Relaxed structures: Fm-3m Th(100) on Fm-3m HfC(100)

4 cells of Th(100) on 5 of HfC(100), with [01-1] along [01-3]; the film is strained by +3.1% and +3.1% in the plane and −2.5% along its normal. The learned potential PET-MAD placed the film on the substrate, for up to three pairs of terminations. DFT then relaxed up to 6 Å on each side of the interface, with the rest of the substrate held and the rest of the film rigid, and the same atoms of each slab alone.

The interface (C25Hf25Th20), relaxed in r2SCAN+rVV10:
70
Lattice="3.2753 6.5507 0 -6.5507 3.2753 0 0 0 34.56" pbc="T T F"
Hf -0.001 0 6.85
C -1.639 1.635 6.769
Hf -3.276 3.275 6.85
Hf -0.001 3.275 6.85
C -4.915 4.91 6.769
C -1.639 4.91 6.769
C 1.636 4.91 6.769
Hf -3.276 6.551 6.85
Hf -0.001 6.551 6.85
C -1.639 8.185 6.769
Hf -1.637 1.639 9.108
C -3.277 3.273 9.054
C -0.002 3.273 9.054
Hf -4.913 4.914 9.108
Hf -1.637 4.914 9.108
Hf 1.638 4.914 9.108
C -3.277 6.548 9.054
C -0.002 6.548 9.054
C 3.273 6.548 9.054
Hf -1.637 8.189 9.108
Hf 0 0 11.386
C -1.638 1.638 11.386
Hf -3.275 3.275 11.386
Hf 0 3.275 11.386
C -4.913 4.913 11.386
C -1.638 4.913 11.386
C 1.638 4.913 11.386
Hf -3.275 6.551 11.386
Hf 0 6.551 11.386
C -1.638 8.188 11.386
Hf -1.627 1.635 13.667
C -3.272 3.268 13.727
C 0.008 3.278 13.726
Hf -4.916 4.902 13.667
Hf -1.638 4.913 13.654
Hf 1.64 4.924 13.667
C -3.283 6.548 13.727
C -0.003 6.559 13.727
Hf -1.649 8.191 13.667
C 0 0 13.76
Hf -3.259 3.256 15.901
Hf 0.018 3.292 15.901
Hf -3.295 6.533 15.902
Hf -0.018 6.57 15.901
Hf 0 0 15.99
C -1.623 1.657 16.132
C -4.893 4.898 16.131
C -1.638 4.912 16.118
C 1.617 4.928 16.131
C -1.653 8.168 16.132
Th -1.283 2.244 18.629
Th -4.303 4.565 18.629
Th 1.029 5.267 18.628
Th -1.991 7.589 18.63
Th 0.002 0.004 21.157
Th -3.274 1.646 21.168
Th -1.633 4.918 21.162
Th -4.91 6.555 21.169
Th -0.816 2.46 23.521
Th -4.092 4.098 23.521
Th 0.821 5.735 23.521
Th -2.454 7.373 23.521
Th 0.001 0.008 25.73
Th -3.274 1.646 25.73
Th 1.639 3.283 25.73
Th -1.637 4.921 25.73
Th -0.819 2.463 27.936
Th -4.094 4.101 27.936
Th 0.819 5.739 27.936
Th -2.456 7.376 27.936

The strained slab of Fm-3m Th(100) alone (Th20), relaxed in r2SCAN+rVV10:
20
Lattice="3.2753 6.5507 0 -6.5507 3.2753 0 0 0 22.4" pbc="T T F"
Th -0.865 2.409 6.605
Th -4.14 4.046 6.605
Th 0.773 5.684 6.605
Th -2.502 7.322 6.605
Th 1.592 3.228 8.867
Th -1.683 4.865 8.867
Th 3.23 6.503 8.867
Th -0.046 8.141 8.868
Th -0.864 2.408 11.207
Th -4.14 4.045 11.207
Th 0.773 5.683 11.207
Th -2.502 7.321 11.207
Th 1.591 3.231 13.416
Th -1.685 4.869 13.416
Th 3.228 6.506 13.416
Th -0.047 8.144 13.416
Th -0.867 2.411 15.621
Th -4.142 4.049 15.621
Th 0.771 5.687 15.621
Th -2.504 7.324 15.621
